Relaxed structures: amorphous Zr50Bi30Ti20 oxide

A learned potential made each cell by melting and quenching, and DFT then relaxed it at 0 K.

A cell of the glass, with its volume free (Bi10O63Ti7Zr17), relaxed in r2SCAN+rVV10:
97
Lattice="10.969 0 0 0 10.969 0 0 0 10.969" pbc="T T T"
O 0.476 0.68 0.11
O 4.696 3.15 0.14
Zr 7.572 10.572 0.076
Zr 7.443 7.488 0.263
Ti 2.09 10.706 0.317
O 2.842 1.528 0.452
Zr 2.679 3.806 0.506
O 9.515 7.272 0.731
O 3.599 7.771 0.676
O 1.861 5.739 0.825
O 10.056 9.77 1.04
O 0.517 3.275 1.096
O 5.573 0.095 1.232
O 7.174 4.062 1.158
Bi 9.241 4.689 1.29
O 4.547 5.222 1.306
Ti 4.477 9.308 1.31
O 8.044 0.845 1.663
O 7.654 9.003 1.753
O 2.861 10.113 1.829
O 6.643 6.574 1.934
Bi 10.132 0.664 2.197
Ti 6.01 4.653 2.436
Bi 3.168 6.479 2.413
Ti 9.826 8.357 2.409
O 2.616 3.594 2.565
O 5.607 2.728 2.896
O 4.896 8.534 2.863
O 9.712 3.435 3.026
Zr 6.374 0.815 3.079
Ti 0.741 3.437 3.08
O 0.505 8.053 3.093
O 8.824 7.312 3.494
Zr 6.921 7.914 3.492
O 9.771 10.023 3.656
O 4.602 5.079 3.921
O 0.865 1.965 4.02
O 7.093 4.931 3.964
O 4.645 0.58 4.185
O 6.848 9.959 4.194
Bi 3.882 2.831 4.262
O 7.903 1.406 4.385
O 0.987 4.766 4.369
Bi 8.275 3.494 4.976
O 2.536 7.702 5.093
Bi 0.567 8.891 5.136
Bi 4.194 9.683 5.202
Zr 8.521 10.545 5.313
O 6.277 7.15 5.374
O 6.023 3.173 5.697
Zr 1.936 5.927 5.679
O 2.252 10.456 5.741
Zr 5.58 5.159 5.83
O 8.842 8.64 5.881
O 10.243 0.415 6.146
O 3.495 4.639 6.083
Bi 0.119 2.427 6.245
O 0.152 6.857 6.278
O 2.24 2.356 6.763
O 7.504 5.263 6.787
Zr 7.791 7.351 6.921
O 4.528 10.494 7.286
O 7.916 10.91 7.256
O 8.447 2.665 7.364
Bi 6.456 1.721 7.621
Bi 2.511 0.427 7.746
O 1.813 5.537 7.738
O 10.381 4.352 7.835
Ti 10.897 6.09 7.94
O 5.074 4.748 7.995
O 6.445 8.176 8.029
Zr 3.163 3.95 8.065
Ti 9.568 0.224 8.175
O 0.072 1.503 8.293
O 9.12 6.565 8.318
Zr 8.397 4.391 8.536
O 10.439 9.654 8.455
O 4.044 2.001 8.656
O 3.591 7.946 8.781
Zr 5.071 9.252 8.898
O 6.762 3.222 9.267
O 0.439 6.94 9.54
O 6.2 0.212 9.567
O 1.713 3.332 9.621
O 8.976 0.724 9.854
O 3.497 5.142 9.87
O 7.204 5.844 9.992
Zr 0.003 2.419 10.145
Zr 5.57 4.666 10.088
Zr 2.421 7.038 10.112
O 8.337 8.969 10.055
Zr 10.418 8.664 10.243
O 3.649 10.399 10.199
O 9.416 3.742 10.293
Zr 4.656 1.274 10.55
O 1.439 9.011 10.616
O 5.848 8.821 10.839

A cell of the glass, with its volume free (Bi10O63Ti7Zr17), relaxed in r2SCAN+rVV10:
97
Lattice="11.1189 0 0 0 11.1189 0 0 0 11.1189" pbc="T T T"
Ti 8.022 5.068 0.249
O 8.825 1.065 0.395
O 5.832 1.222 0.419
Bi 0.619 5.223 0.529
O 6.284 4.899 0.634
O 1.406 7.265 0.726
O 10.704 2.853 1.302
Ti 8.931 8.043 1.258
O 0.143 0.356 1.361
O 7.824 9.546 1.439
O 3.82 5.367 1.487
O 3.307 0.694 1.613
Zr 3.52 7.488 1.73
O 8.597 4.707 1.935
O 4.817 9.273 1.877
Zr 1.497 1.792 1.977
O 10.298 9.18 2.041
O 10.297 6.726 2.098
O 2.27 9.132 2.088
Bi 9.263 10.982 2.33
Ti 5.726 1.496 2.362
O 1.782 3.733 2.485
O 4.71 2.88 2.575
O 7.808 7.303 2.636
Zr 9.288 2.929 2.724
O 7.459 2.074 2.771
Bi 5.579 4.868 2.844
O 5.057 7.013 3.042
Zr 0.621 8.158 2.998
O 1.97 6.607 3.259
Zr 3.278 10.474 3.301
O 5.21 0.208 3.544
Bi 6.173 8.769 3.565
O 1.928 0.868 3.727
Zr 9.056 6.201 3.736
Ti 2.216 4.876 3.785
O 10.596 1.912 4.089
O 9.563 4.264 4.246
O 1.382 9.439 4.4
O 3.906 4.869 4.508
O 4.142 9.034 4.535
O 10.234 7.645 4.64
O 9.893 10.34 4.583
O 1.05 4.504 5.097
Zr 0.664 0.063 5.168
O 7.63 6.005 5.161
Zr 10.587 3.288 5.714
O 5.695 3.239 5.802
O 7.591 8.799 5.927
Ti 9.49 9.116 5.914
O 2.594 11.075 6.056
Zr 4.255 5.127 6.508
O 5.241 7.222 6.539
Bi 3.633 8.762 6.542
O 0.053 1.505 6.728
O 8.776 3.281 6.805
Bi 0.614 6.53 6.831
O 11.071 9.937 6.831
Bi 4.07 1.221 6.917
O 2.763 6.412 6.938
Zr 7.239 6.757 6.933
Ti 6.841 3.419 7.077
O 5.135 10.324 7.12
O 9.45 7.632 7.205
O 8.757 10.693 7.184
O 11.033 4.554 7.414
O 3.193 3.684 7.452
O 6.018 5.035 7.608
Zr 6.998 9.89 7.723
Ti 10.331 0.27 7.881
O 6.454 2.144 8.311
O 8.393 5.563 8.314
O 7.298 8.126 8.62
O 2.965 1.215 8.754
Zr 9.556 3.858 8.757
O 0.357 7.314 8.888
O 9.319 1.636 8.976
Zr 2.215 3.154 9.169
Zr 9.322 7.2 9.251
O 7.089 10.759 9.516
O 0.027 10.964 9.453
O 0.162 3.117 9.619
Zr 7.363 1.503 10.131
O 2.181 4.979 10.113
O 4.201 10.314 10.193
O 4.02 3.052 10.267
O 8.104 3.539 10.291
O 9.958 5.415 10.294
Bi 0.991 8.792 10.353
Bi 4.42 5.232 10.504
Zr 10.7 1.425 10.724
O 10 8.526 10.698
Zr 3.792 1.038 10.773
O 1.776 1.825 11.003
O 8.042 6.943 11.039
O 4.203 7.536 10.961
Bi 5.746 9.133 10.965

A cell of the glass, with its volume free (Bi10O63Ti7Zr17), relaxed in r2SCAN+rVV10:
97
Lattice="10.9648 0 0 0 10.9648 0 0 0 10.9648" pbc="T T T"
O 2.681 7.883 0.228
Ti 4.397 10.762 0.343
O 5.89 0.932 0.425
O 6.898 3.861 0.434
O 3.819 5.074 0.452
O 9.214 1.606 0.741
Zr 0.026 6.015 0.722
O 7.529 6.471 0.697
O 7.537 9.121 0.775
O 10.089 8.034 1.027
O 2.381 10.571 1.046
Zr 7.854 0.157 1.104
Zr 2.881 3.732 1.481
O 9.267 4.69 1.483
O 1.176 1.847 1.722
O 0.864 4.43 1.829
Bi 5.998 8.022 1.931
O 4.424 9.659 1.983
O 3.7 1.859 2.096
Zr 2.677 8.408 2.079
Zr 7.204 4.804 2.162
Bi 10.181 2.841 2.393
O 5.091 4.155 2.549
O 0.956 6.96 2.467
O 6.842 0.575 2.81
O 9.058 10.204 2.81
Zr 2.256 0.519 2.924
Zr 10.292 8.649 3.091
O 1.316 9.5 3.156
O 3.836 7.279 3.294
Bi 5.464 2.126 3.466
O 7.511 3.277 3.488
O 2.711 4.6 3.474
O 6.395 6.184 3.53
Ti 1.079 5.439 3.655
O 9.175 7.204 3.742
O 6.703 8.762 3.825
Zr 4.52 5.442 4.132
O 10.712 4.311 4.228
O 0.924 0.782 4.333
Zr 7.708 10.618 4.507
O 3.316 10.702 4.571
Zr 7.634 7.257 5.127
O 8.665 1.284 5.161
O 0.74 6.404 5.18
O 10.57 9.404 5.203
O 4.807 3.77 5.339
Ti 1.353 9.987 5.262
O 5.911 0.231 5.389
O 8.018 5.188 5.415
Bi 4.489 8.986 5.391
O 2.377 8.461 5.687
Bi 7.553 3.111 5.861
O 3.338 5.82 5.871
Zr 10.016 5.302 5.985
O 7.924 9.234 6.048
Bi 10.702 1.527 6.363
O 6.005 6.927 6.418
O 9.242 7.123 6.52
Bi 4.293 1.021 6.654
O 9.478 3.429 6.693
O 1.565 10.882 6.841
Ti 3.78 4.277 6.91
Zr 1.812 6.794 7.008
O 2.591 3.02 7.285
Zr 9.61 8.972 7.341
O 4.153 9.993 7.376
O 0.406 5.295 7.54
O 9.618 0.136 7.752
O 0.53 8.366 7.758
O 5.378 4.255 7.908
Ti 6.172 5.96 8.028
O 5.85 1.096 8.191
O 2.862 5.266 8.338
O 3.012 7.761 8.349
O 0.275 2.191 8.381
O 7.777 5.48 8.556
Bi 2.193 9.718 8.619
Bi 6.595 10.029 8.703
Zr 1.176 3.919 8.94
O 8.581 8.542 9.099
O 7.888 2.768 9.247
O 5.36 6.688 9.428
Zr 9.596 1.506 9.543
Bi 5.788 2.59 9.822
O 7.998 0.14 9.969
O 3.355 0.696 10.013
Zr 3.404 6.444 9.987
O 10.289 3.65 10.097
Zr 8.487 4.565 10.229
O 9.662 6.306 10.203
O 5.11 9.555 10.234
O 0.291 0.388 10.277
O 1.352 5.653 10.302
O 2.171 2.975 10.574
Ti 8.632 7.774 10.83
Ti 1.725 1.123 10.949

A cell of the glass, with its volume free (Bi10O63Ti7Zr17), relaxed in r2SCAN+rVV10:
97
Lattice="11.1034 0 0 0 11.1034 0 0 0 11.1034" pbc="T T T"
O 6.33 1.649 0.19
Zr 9.485 10.929 0.163
O 0.027 3.42 0.286
Bi 3.704 8.282 0.369
O 8.364 4.179 0.544
O 2.515 2.715 0.589
O 6.823 7.622 0.726
O 9.762 6.585 0.876
Bi 4.261 4.445 1.4
Zr 7.713 2.317 1.464
Zr 10.636 8.317 1.688
O 10.753 10.399 1.802
Ti 9.325 5.077 1.93
O 8.458 0.489 2.056
Bi 0.966 3.083 2.183
O 0.003 5.098 2.452
O 2.543 4.636 2.649
O 5.355 5.863 2.621
O 6.244 3.151 2.731
O 9.222 3.267 2.722
Bi 7.095 7.835 2.799
O 0.958 7.644 2.948
O 9.035 8.853 2.874
O 8.12 5.858 3.097
Ti 9.696 10.894 3.419
Bi 2.771 8.881 3.638
O 10.818 1.182 3.692
Zr 6.43 4.754 3.939
Zr 1.284 5.78 3.975
O 4.929 8.806 4.013
O 2.98 6.968 4.46
Zr 9.697 2.642 4.647
O 8.518 0.868 4.83
O 0.001 4.138 4.782
O 7.819 3.605 5.035
Bi 5.958 1.348 5.083
O 10.066 10.003 5.1
O 6.629 10.375 5.074
O 5.113 4.741 5.41
O 1.731 9.526 5.381
O 2.297 4.79 5.629
O 0.276 6.772 5.577
O 6.852 7.275 5.557
Ti 5.741 8.72 5.645
O 4.034 0.604 5.776
Zr 3.744 6.085 6.208
Zr 8.301 10.359 6.275
Zr 11.085 8.609 6.372
Zr 2.271 0.064 6.502
O 1.103 1.658 6.65
O 9.709 2.769 6.736
O 9.153 5.59 6.675
O 4.338 8.145 6.694
O 9.059 8.462 6.707
Bi 0.387 4.866 6.824
O 6.488 2.136 7.048
Zr 7.905 3.763 7.073
Ti 8.042 6.877 7.156
O 6.516 9.503 7.37
O 2.145 6.481 7.535
O 0.439 10.415 7.493
O 6.885 5.425 7.657
O 8.711 0.444 7.808
Zr 10.651 1.171 7.896
Bi 3.965 3.028 7.888
O 2.891 10.16 8.135
O 4.328 5.309 8.156
O 0.118 8.121 8.417
Zr 4.744 9.304 8.48
O 5.179 0.328 8.904
O 8.069 3.116 9.002
O 2.355 4.084 9.048
O 8.421 7.355 8.992
O 10.988 2.712 9.097
O 5.8 7.586 9.13
O 2.507 1.521 9.29
Ti 2.584 6.089 9.255
Zr 6.955 1.362 9.355
O 9.809 5.138 9.418
Zr 1.264 9.635 9.446
O 5.282 3.033 9.468
O 3.052 8.03 9.488
Bi 5.936 5.464 9.618
O 10.973 0.037 9.879
Zr 10.335 7.054 9.965
Ti 1.517 2.885 10.104
O 1.059 6.048 10.099
Ti 9.56 3.573 10.193
Zr 7.289 8.644 10.231
O 7.681 10.659 10.169
O 5.2 9.538 10.605
Bi 4.028 0.767 10.756
O 8.929 1.747 10.874
O 3.92 5.937 10.874
O 0.634 8.413 11.038
O 9.266 8.873 11.01
O 2.605 10.191 11.001

A cell of the glass, with its volume free (Bi12O66Ti6Zr18), relaxed in r2SCAN+rVV10:
102
Lattice="11.3552 0 0 0 11.3552 0 0 0 11.3552" pbc="T T T"
Ti 11.212 4.417 0.386
Bi 4.171 9.54 0.372
Ti 2.941 6.063 0.548
O 9.531 5.214 0.658
O 2.821 4.205 0.921
O 6.887 5.586 0.885
Ti 7.79 3.919 0.991
O 2.1 7.765 1.068
O 10.947 9.365 1.395
O 5.691 8.513 1.508
O 8.176 10.85 1.489
O 0.739 0.771 1.614
O 4.274 6.273 1.679
O 6.487 2.907 1.813
O 5.046 11 1.79
Zr 10.32 11.236 1.949
O 0.071 3.998 2.186
O 8.888 3.317 2.331
Zr 6.231 6.726 2.347
Bi 4.279 3.872 2.665
Zr 6.707 10.023 2.712
O 7.589 8.153 2.938
O 3.355 1.922 3.079
Bi 1.04 8.685 3.124
O 2.496 10.211 3.121
O 9.376 1.058 3.404
Zr 4.008 0.021 3.506
Zr 7.534 2.191 3.514
O 8.044 5.702 3.528
Bi 1.257 2.468 3.614
Zr 9.932 4.644 3.581
O 6.359 0.55 3.663
O 2.411 4.351 3.876
O 5.374 5.735 3.943
O 10.754 10.225 3.862
O 11.061 6.301 3.979
O 5.214 9.787 4.372
O 5.964 3.259 4.454
O 2.288 7.423 4.576
O 7.896 9.995 4.733
Bi 8.735 7.832 4.784
O 8.41 3.651 4.945
O 11.223 3.818 4.937
Ti 6.825 4.964 4.88
Zr 1.377 5.659 5.106
Zr 9.547 11.25 5.098
Bi 4.277 7.538 5.423
O 4.311 0.697 5.491
O 7.896 1.146 5.611
O 7.042 6.76 5.681
Zr 6.186 11.195 5.79
O 1.967 2.519 5.967
O 10.891 1.057 6.153
Bi 4.135 2.76 6.345
O 3.188 5.794 6.443
O 6.423 4.486 6.71
Zr 7.652 2.769 6.84
O 0.279 5.632 6.809
O 1.638 10.554 6.938
Bi 0.209 2.942 7.013
O 9.688 10.282 6.964
O 9.068 7.355 7.072
O 6.392 9.874 7.24
O 5.97 1.58 7.306
O 3.661 8.397 7.318
O 8.769 4.483 7.585
Ti 0.071 11.12 7.553
Zr 7.45 6.181 7.725
O 5.447 6.734 8.075
Zr 3.453 6.391 8.435
Zr 9.419 8.845 8.401
O 8.631 2.139 8.461
Zr 2.315 9.467 8.499
O 3.803 2.75 8.577
O 0.063 9.508 8.644
O 1.879 4.632 8.696
Zr 0.222 5.877 8.744
Zr 5.555 8.86 8.742
O 3.963 10.701 8.653
O 0.455 1.012 8.814
O 1.624 7.384 8.784
O 7.471 7.911 9.032
Ti 8.866 3.773 9.371
Bi 4.841 1.062 9.45
O 10.136 7.152 9.573
O 10.554 4.293 9.697
O 7.792 5.355 9.693
O 3.857 8.169 9.805
Zr 2.654 3.552 10.245
O 9.008 9.666 10.18
O 3.708 5.465 10.289
O 5.907 10.006 10.417
O 1.735 10.249 10.514
O 2.981 1.503 10.685
Bi 8.155 0.109 10.751
Zr 0.953 0.848 10.928
O 8.147 2.92 10.903
O 0.822 2.923 10.966
Bi 8.402 6.975 10.972
Bi 0.496 8.488 11.039
O 0.948 5.718 11.135
O 10.212 0.541 11.292
